Relaxed crystal structures

Sr8Cr7O28(SeO4) (P1), relaxed in r2SCAN:
{"group": "P1", "cell": {"a": 8.605, "b": 10.003, "c": 10.012, "alpha": 84.84, "beta": 113.69, "gamma": 66.22}, "sites": [["Sr", "1a", 0.2731, 0.8356, 0.0066], ["Sr", "1a", 0.7247, 0.6656, 0.4906], ["Sr", "1a", 0.2261, 0.7533, 0.586], ["Sr", "1a", 0.7718, 0.7434, 0.9125], ["Sr", "1a", 0.2731, 0.3348, 0.5059], ["Sr", "1a", 0.7256, 0.1645, 0.9911], ["Sr", "1a", 0.2254, 0.2595, 0.0808], ["Sr", "1a", 0.7743, 0.2421, 0.4123], ["Se", "1a", 0.1985, 0.0115, 0.3237], ["Cr", "1a", 0.8026, 0.4888, 0.1745], ["Cr", "1a", 0.3033, 0.0722, 0.7604], ["Cr", "1a", 0.6962, 0.4267, 0.7356], ["Cr", "1a", 0.1961, 0.512, 0.8214], ["Cr", "1a", 0.804, 0.9887, 0.6758], ["Cr", "1a", 0.3021, 0.5728, 0.2597], ["Cr", "1a", 0.6956, 0.927, 0.2368], ["O", "1a", 0.6194, 0.6091, 0.7265], ["O", "1a", 0.3793, 0.8899, 0.7698], ["O", "1a", 0.8807, 0.4791, 0.357], ["O", "1a", 0.1193, 0.0224, 0.1405], ["O", "1a", 0.2556, 0.6478, 0.8475], ["O", "1a", 0.7464, 0.8515, 0.6529], ["O", "1a", 0.2437, 0.0976, 0.8963], ["O", "1a", 0.7555, 0.402, 0.5995], ["O", "1a", 0.0226, 0.0313, 0.3615], ["O", "1a", 0.9742, 0.4676, 0.1324], ["O", "1a", 0.4775, 0.1115, 0.783], ["O", "1a", 0.5224, 0.3868, 0.7133], ["O", "1a", 0.1225, 0.1857, 0.5927], ["O", "1a", 0.8774, 0.3137, 0.9031], ["O", "1a", 0.3802, 0.8441, 0.44], ["O", "1a", 0.6203, 0.6565, 0.0623], ["O", "1a", 0.6182, 0.1096, 0.2268], ["O", "1a", 0.3797, 0.3903, 0.2689], ["O", "1a", 0.882, 0.9808, 0.8579], ["O", "1a", 0.1188, 0.5227, 0.6388], ["O", "1a", 0.2563, 0.1491, 0.344], ["O", "1a", 0.7442, 0.3521, 0.1501], ["O", "1a", 0.2425, 0.5973, 0.3956], ["O", "1a", 0.7547, 0.9017, 0.1006], ["O", "1a", 0.0234, 0.5336, 0.8622], ["O", "1a", 0.9761, 0.9662, 0.6339], ["O", "1a", 0.4752, 0.6135, 0.2822], ["O", "1a", 0.5225, 0.8864, 0.215], ["O", "1a", 0.1209, 0.6859, 0.0921], ["O", "1a", 0.8766, 0.8142, 0.4045], ["O", "1a", 0.3776, 0.3439, 0.9332], ["O", "1a", 0.6216, 0.1558, 0.5622]]}

Sr8Cr7TeO32 (P1), relaxed in r2SCAN:
{"group": "P1", "cell": {"a": 8.632, "b": 10.064, "c": 10.047, "alpha": 85.14, "beta": 113.6, "gamma": 65.94}, "sites": [["Sr", "1a", 0.2731, 0.8356, 0.0066], ["Sr", "1a", 0.7345, 0.6577, 0.4964], ["Sr", "1a", 0.2286, 0.7464, 0.5942], ["Sr", "1a", 0.7743, 0.7408, 0.9183], ["Sr", "1a", 0.2806, 0.334, 0.5118], ["Sr", "1a", 0.7256, 0.1615, 0.9925], ["Sr", "1a", 0.2265, 0.2634, 0.0812], ["Sr", "1a", 0.7769, 0.2373, 0.4198], ["Te", "1a", 0.2086, 0.0055, 0.3323], ["Cr", "1a", 0.8078, 0.4847, 0.1792], ["Cr", "1a", 0.3059, 0.0704, 0.7629], ["Cr", "1a", 0.7009, 0.4223, 0.7431], ["Cr", "1a", 0.2001, 0.5098, 0.8262], ["Cr", "1a", 0.8081, 0.9826, 0.6831], ["Cr", "1a", 0.3055, 0.5723, 0.2636], ["Cr", "1a", 0.6911, 0.9268, 0.2414], ["O", "1a", 0.6263, 0.6011, 0.7423], ["O", "1a", 0.3837, 0.8881, 0.7748], ["O", "1a", 0.8883, 0.4765, 0.3608], ["O", "1a", 0.1111, 0.0189, 0.1309], ["O", "1a", 0.2606, 0.6435, 0.8544], ["O", "1a", 0.7502, 0.847, 0.6567], ["O", "1a", 0.2441, 0.0985, 0.8969], ["O", "1a", 0.7573, 0.402, 0.6049], ["O", "1a", 0.0188, 0.022, 0.3766], ["O", "1a", 0.974, 0.4684, 0.1323], ["O", "1a", 0.4789, 0.1102, 0.7859], ["O", "1a", 0.5274, 0.3825, 0.72], ["O", "1a", 0.1275, 0.1812, 0.5943], ["O", "1a", 0.8831, 0.3072, 0.9074], ["O", "1a", 0.4043, 0.8225, 0.4654], ["O", "1a", 0.6219, 0.6501, 0.0692], ["O", "1a", 0.6168, 0.108, 0.2323], ["O", "1a", 0.3856, 0.3905, 0.2726], ["O", "1a", 0.8795, 0.9738, 0.864], ["O", "1a", 0.1245, 0.5216, 0.644], ["O", "1a", 0.2677, 0.1594, 0.345], ["O", "1a", 0.7574, 0.3441, 0.1587], ["O", "1a", 0.2456, 0.596, 0.3995], ["O", "1a", 0.746, 0.901, 0.1036], ["O", "1a", 0.0265, 0.5322, 0.8654], ["O", "1a", 0.9861, 0.9576, 0.6489], ["O", "1a", 0.4761, 0.6147, 0.2859], ["O", "1a", 0.5161, 0.8895, 0.2221], ["O", "1a", 0.1238, 0.6836, 0.0971], ["O", "1a", 0.8735, 0.813, 0.4066], ["O", "1a", 0.3805, 0.3422, 0.937], ["O", "1a", 0.6291, 0.1501, 0.5695]]}

Sr7CaCr8O32 (P1), relaxed in r2SCAN:
{"group": "P1", "cell": {"a": 8.561, "b": 9.917, "c": 10.006, "alpha": 84.79, "beta": 113.79, "gamma": 66.33}, "sites": [["Ca", "1a", 0.2791, 0.8311, 0.022], ["Sr", "1a", 0.7297, 0.6637, 0.4966], ["Sr", "1a", 0.2267, 0.7537, 0.5863], ["Sr", "1a", 0.7719, 0.7455, 0.9128], ["Sr", "1a", 0.272, 0.3355, 0.5088], ["Sr", "1a", 0.7318, 0.1613, 0.9955], ["Sr", "1a", 0.2264, 0.2549, 0.0826], ["Sr", "1a", 0.7718, 0.2441, 0.4118], ["Cr", "1a", 0.1983, 0.0099, 0.3218], ["Cr", "1a", 0.7965, 0.494, 0.1735], ["Cr", "1a", 0.3048, 0.0672, 0.7628], ["Cr", "1a", 0.699, 0.4245, 0.7388], ["Cr", "1a", 0.1988, 0.5168, 0.8279], ["Cr", "1a", 0.8083, 0.9897, 0.6765], ["Cr", "1a", 0.3014, 0.576, 0.2591], ["Cr", "1a", 0.6954, 0.9247, 0.2374], ["O", "1a", 0.6227, 0.6079, 0.7297], ["O", "1a", 0.3841, 0.8875, 0.76], ["O", "1a", 0.8798, 0.4821, 0.3572], ["O", "1a", 0.1288, 0.0121, 0.1414], ["O", "1a", 0.2539, 0.6561, 0.8572], ["O", "1a", 0.7485, 0.8519, 0.6553], ["O", "1a", 0.2485, 0.0789, 0.9021], ["O", "1a", 0.7577, 0.4004, 0.6022], ["O", "1a", 0.0194, 0.035, 0.3562], ["O", "1a", 0.9666, 0.4735, 0.1288], ["O", "1a", 0.4792, 0.1099, 0.7906], ["O", "1a", 0.5236, 0.3855, 0.7164], ["O", "1a", 0.1217, 0.1873, 0.597], ["O", "1a", 0.8811, 0.31, 0.9068], ["O", "1a", 0.3808, 0.8434, 0.4402], ["O", "1a", 0.6103, 0.6627, 0.0623], ["O", "1a", 0.6158, 0.1091, 0.2271], ["O", "1a", 0.3773, 0.3931, 0.2654], ["O", "1a", 0.8957, 0.9798, 0.8595], ["O", "1a", 0.1242, 0.529, 0.6446], ["O", "1a", 0.2529, 0.1504, 0.3435], ["O", "1a", 0.7395, 0.3552, 0.15], ["O", "1a", 0.2413, 0.5985, 0.3952], ["O", "1a", 0.759, 0.8994, 0.1035], ["O", "1a", 0.0243, 0.5336, 0.8655], ["O", "1a", 0.9724, 0.9703, 0.625], ["O", "1a", 0.4766, 0.6164, 0.284], ["O", "1a", 0.522, 0.8825, 0.2139], ["O", "1a", 0.1216, 0.6934, 0.0914], ["O", "1a", 0.8767, 0.8128, 0.4061], ["O", "1a", 0.3813, 0.3469, 0.9383], ["O", "1a", 0.6218, 0.1583, 0.566]]}

BaSr7Cr8O32 (P1), relaxed in r2SCAN:
{"group": "P1", "cell": {"a": 8.644, "b": 10.092, "c": 10.025, "alpha": 84.7, "beta": 113.61, "gamma": 66.23}, "sites": [["Ba", "1a", 0.2667, 0.8382, -0.0008], ["Sr", "1a", 0.7246, 0.6647, 0.4906], ["Sr", "1a", 0.2285, 0.7606, 0.5849], ["Sr", "1a", 0.7734, 0.7428, 0.9146], ["Sr", "1a", 0.2733, 0.3359, 0.5055], ["Sr", "1a", 0.7207, 0.1687, 0.9908], ["Sr", "1a", 0.2284, 0.2558, 0.0886], ["Sr", "1a", 0.7728, 0.2444, 0.4164], ["Cr", "1a", 0.1956, 0.0138, 0.3258], ["Cr", "1a", 0.8077, 0.484, 0.1788], ["Cr", "1a", 0.3011, 0.0808, 0.7579], ["Cr", "1a", 0.6952, 0.4288, 0.738], ["Cr", "1a", 0.1955, 0.5061, 0.8208], ["Cr", "1a", 0.7975, 0.9869, 0.6766], ["Cr", "1a", 0.3044, 0.5689, 0.2666], ["Cr", "1a", 0.6998, 0.9284, 0.2408], ["O", "1a", 0.6181, 0.6103, 0.7281], ["O", "1a", 0.3814, 0.8983, 0.7704], ["O", "1a", 0.8785, 0.4786, 0.3591], ["O", "1a", 0.1067, 0.0331, 0.1412], ["O", "1a", 0.2595, 0.6389, 0.8375], ["O", "1a", 0.7382, 0.8528, 0.6473], ["O", "1a", 0.2428, 0.1081, 0.8936], ["O", "1a", 0.7541, 0.404, 0.602], ["O", "1a", 0.0303, 0.0343, 0.3749], ["O", "1a", 0.9852, 0.4566, 0.1437], ["O", "1a", 0.4692, 0.1247, 0.7766], ["O", "1a", 0.5238, 0.3876, 0.7163], ["O", "1a", 0.1184, 0.1895, 0.5907], ["O", "1a", 0.8765, 0.3169, 0.9051], ["O", "1a", 0.3741, 0.8433, 0.4295], ["O", "1a", 0.6316, 0.6511, 0.0629], ["O", "1a", 0.6258, 0.1089, 0.2327], ["O", "1a", 0.381, 0.3877, 0.2769], ["O", "1a", 0.8626, 0.9771, 0.8578], ["O", "1a", 0.1135, 0.5097, 0.6405], ["O", "1a", 0.2631, 0.1436, 0.354], ["O", "1a", 0.7455, 0.3505, 0.1544], ["O", "1a", 0.2479, 0.5947, 0.4037], ["O", "1a", 0.7516, 0.9055, 0.101], ["O", "1a", 0.0252, 0.5357, 0.8662], ["O", "1a", 0.9805, 0.9606, 0.6489], ["O", "1a", 0.4763, 0.6086, 0.2858], ["O", "1a", 0.5267, 0.8901, 0.2217], ["O", "1a", 0.1205, 0.6796, 0.1002], ["O", "1a", 0.8829, 0.8136, 0.4065], ["O", "1a", 0.3759, 0.3405, 0.9372], ["O", "1a", 0.6222, 0.1545, 0.562]]}

Sr8Cr7O28(SO4) (P1), relaxed in r2SCAN:
{"group": "P1", "cell": {"a": 8.576, "b": 9.967, "c": 9.974, "alpha": 84.72, "beta": 113.66, "gamma": 66.26}, "sites": [["Sr", "1a", 0.2731, 0.8356, 0.0066], ["Sr", "1a", 0.7186, 0.6694, 0.4883], ["Sr", "1a", 0.2266, 0.7582, 0.5799], ["Sr", "1a", 0.772, 0.7425, 0.9097], ["Sr", "1a", 0.2702, 0.3333, 0.5009], ["Sr", "1a", 0.7294, 0.1639, 0.9925], ["Sr", "1a", 0.2273, 0.2553, 0.0826], ["Sr", "1a", 0.7774, 0.2414, 0.4089], ["S", "1a", 0.1945, 0.0139, 0.3187], ["Cr", "1a", 0.8014, 0.4897, 0.1732], ["Cr", "1a", 0.3043, 0.0719, 0.7596], ["Cr", "1a", 0.6957, 0.4268, 0.7322], ["Cr", "1a", 0.1956, 0.5116, 0.8187], ["Cr", "1a", 0.8036, 0.9904, 0.6721], ["Cr", "1a", 0.3016, 0.5724, 0.2576], ["Cr", "1a", 0.6993, 0.9258, 0.2348], ["O", "1a", 0.6159, 0.6119, 0.7174], ["O", "1a", 0.38, 0.8892, 0.7685], ["O", "1a", 0.8772, 0.4791, 0.3562], ["O", "1a", 0.1271, 0.0212, 0.1535], ["O", "1a", 0.2535, 0.6493, 0.8426], ["O", "1a", 0.7463, 0.8523, 0.6513], ["O", "1a", 0.2442, 0.0968, 0.896], ["O", "1a", 0.7576, 0.3995, 0.5975], ["O", "1a", 0.0341, 0.035, 0.3525], ["O", "1a", 0.9774, 0.4654, 0.1349], ["O", "1a", 0.4794, 0.1108, 0.7824], ["O", "1a", 0.5225, 0.386, 0.7099], ["O", "1a", 0.1228, 0.186, 0.5915], ["O", "1a", 0.8765, 0.3158, 0.902], ["O", "1a", 0.3617, 0.8625, 0.4213], ["O", "1a", 0.6208, 0.6586, 0.0596], ["O", "1a", 0.6227, 0.1092, 0.2243], ["O", "1a", 0.38, 0.3891, 0.2674], ["O", "1a", 0.8844, 0.9838, 0.8548], ["O", "1a", 0.1177, 0.5203, 0.6361], ["O", "1a", 0.2462, 0.1383, 0.3411], ["O", "1a", 0.7394, 0.3548, 0.1463], ["O", "1a", 0.2411, 0.5972, 0.3935], ["O", "1a", 0.7605, 0.8996, 0.0994], ["O", "1a", 0.023, 0.5328, 0.8607], ["O", "1a", 0.9735, 0.9691, 0.6268], ["O", "1a", 0.4744, 0.6143, 0.2804], ["O", "1a", 0.5247, 0.8864, 0.2117], ["O", "1a", 0.1203, 0.6858, 0.089], ["O", "1a", 0.8793, 0.8131, 0.4039], ["O", "1a", 0.3787, 0.3434, 0.932], ["O", "1a", 0.6189, 0.1571, 0.5576]]}

Sr8Cr7WO32 (P1), relaxed in r2SCAN:
{"group": "P1", "cell": {"a": 8.615, "b": 10.06, "c": 10.041, "alpha": 84.98, "beta": 113.5, "gamma": 65.99}, "sites": [["Sr", "1a", 0.2731, 0.8356, 0.0066], ["Sr", "1a", 0.7352, 0.658, 0.4969], ["Sr", "1a", 0.2321, 0.747, 0.5948], ["Sr", "1a", 0.7754, 0.7415, 0.9187], ["Sr", "1a", 0.2811, 0.3332, 0.5105], ["Sr", "1a", 0.7264, 0.1613, 0.9923], ["Sr", "1a", 0.2295, 0.2625, 0.085], ["Sr", "1a", 0.7763, 0.2406, 0.4206], ["W", "1a", 0.2075, 0.0045, 0.3314], ["Cr", "1a", 0.8076, 0.4853, 0.1795], ["Cr", "1a", 0.3062, 0.0719, 0.7645], ["Cr", "1a", 0.7032, 0.4219, 0.7458], ["Cr", "1a", 0.2013, 0.5096, 0.8266], ["Cr", "1a", 0.8078, 0.9822, 0.6824], ["Cr", "1a", 0.307, 0.5719, 0.2646], ["Cr", "1a", 0.6925, 0.9279, 0.2417], ["O", "1a", 0.6274, 0.6006, 0.7458], ["O", "1a", 0.3833, 0.89, 0.7734], ["O", "1a", 0.8883, 0.4758, 0.3614], ["O", "1a", 0.1124, 0.0111, 0.1359], ["O", "1a", 0.2627, 0.643, 0.8546], ["O", "1a", 0.7472, 0.8481, 0.6544], ["O", "1a", 0.2477, 0.097, 0.9006], ["O", "1a", 0.7593, 0.4032, 0.6073], ["O", "1a", 0.0253, 0.0284, 0.3815], ["O", "1a", 0.9753, 0.4678, 0.1336], ["O", "1a", 0.4789, 0.1119, 0.7857], ["O", "1a", 0.5297, 0.3814, 0.7214], ["O", "1a", 0.1255, 0.1847, 0.5977], ["O", "1a", 0.8858, 0.3056, 0.9101], ["O", "1a", 0.4002, 0.8231, 0.4566], ["O", "1a", 0.6229, 0.6518, 0.0698], ["O", "1a", 0.6209, 0.1087, 0.2331], ["O", "1a", 0.3862, 0.3899, 0.2742], ["O", "1a", 0.8786, 0.9719, 0.8635], ["O", "1a", 0.1259, 0.5214, 0.6446], ["O", "1a", 0.2667, 0.155, 0.3473], ["O", "1a", 0.7551, 0.3459, 0.1577], ["O", "1a", 0.2472, 0.5961, 0.4006], ["O", "1a", 0.747, 0.9019, 0.1035], ["O", "1a", 0.0271, 0.5328, 0.8658], ["O", "1a", 0.9872, 0.9562, 0.6495], ["O", "1a", 0.4792, 0.6125, 0.2866], ["O", "1a", 0.5161, 0.8922, 0.2228], ["O", "1a", 0.1253, 0.6834, 0.0979], ["O", "1a", 0.8761, 0.8134, 0.4063], ["O", "1a", 0.3813, 0.3417, 0.938], ["O", "1a", 0.6302, 0.1509, 0.5696]]}

Sr8Cr7MoO32 (P1), relaxed in r2SCAN:
{"group": "P1", "cell": {"a": 8.613, "b": 10.05, "c": 10.038, "alpha": 84.93, "beta": 113.53, "gamma": 66.06}, "sites": [["Sr", "1a", 0.2731, 0.8356, 0.0066], ["Sr", "1a", 0.7341, 0.6591, 0.4961], ["Sr", "1a", 0.2309, 0.7484, 0.5935], ["Sr", "1a", 0.7749, 0.7419, 0.9181], ["Sr", "1a", 0.2797, 0.3339, 0.5102], ["Sr", "1a", 0.726, 0.1621, 0.992], ["Sr", "1a", 0.2287, 0.2615, 0.0848], ["Sr", "1a", 0.7752, 0.2412, 0.4196], ["Mo", "1a", 0.2058, 0.0058, 0.3304], ["Cr", "1a", 0.8069, 0.4857, 0.179], ["Cr", "1a", 0.3054, 0.0721, 0.7637], ["Cr", "1a", 0.7018, 0.4231, 0.7444], ["Cr", "1a", 0.2005, 0.51, 0.8262], ["Cr", "1a", 0.8068, 0.9833, 0.6816], ["Cr", "1a", 0.3063, 0.5722, 0.264], ["Cr", "1a", 0.6932, 0.9277, 0.2411], ["O", "1a", 0.6261, 0.6022, 0.7431], ["O", "1a", 0.3827, 0.8901, 0.7729], ["O", "1a", 0.8871, 0.4765, 0.3609], ["O", "1a", 0.1131, 0.0141, 0.1354], ["O", "1a", 0.2618, 0.6438, 0.8537], ["O", "1a", 0.7461, 0.849, 0.654], ["O", "1a", 0.2465, 0.0972, 0.8997], ["O", "1a", 0.7584, 0.4034, 0.6062], ["O", "1a", 0.0243, 0.0288, 0.3793], ["O", "1a", 0.9753, 0.4676, 0.1337], ["O", "1a", 0.4781, 0.1124, 0.7853], ["O", "1a", 0.5283, 0.3826, 0.7204], ["O", "1a", 0.1248, 0.1848, 0.5967], ["O", "1a", 0.8842, 0.3073, 0.9092], ["O", "1a", 0.3972, 0.8255, 0.4542], ["O", "1a", 0.6226, 0.6523, 0.0687], ["O", "1a", 0.6203, 0.1089, 0.2324], ["O", "1a", 0.385, 0.3903, 0.2734], ["O", "1a", 0.8787, 0.9729, 0.863], ["O", "1a", 0.1246, 0.5216, 0.644], ["O", "1a", 0.2659, 0.1547, 0.3475], ["O", "1a", 0.7537, 0.3466, 0.1571], ["O", "1a", 0.2466, 0.5963, 0.4001], ["O", "1a", 0.7486, 0.9022, 0.1032], ["O", "1a", 0.0265, 0.5331, 0.8657], ["O", "1a", 0.9853, 0.9578, 0.6475], ["O", "1a", 0.4787, 0.6128, 0.2861], ["O", "1a", 0.5175, 0.8909, 0.2215], ["O", "1a", 0.1247, 0.6841, 0.0973], ["O", "1a", 0.8763, 0.8135, 0.4063], ["O", "1a", 0.3805, 0.3421, 0.9375], ["O", "1a", 0.6289, 0.1519, 0.569]]}
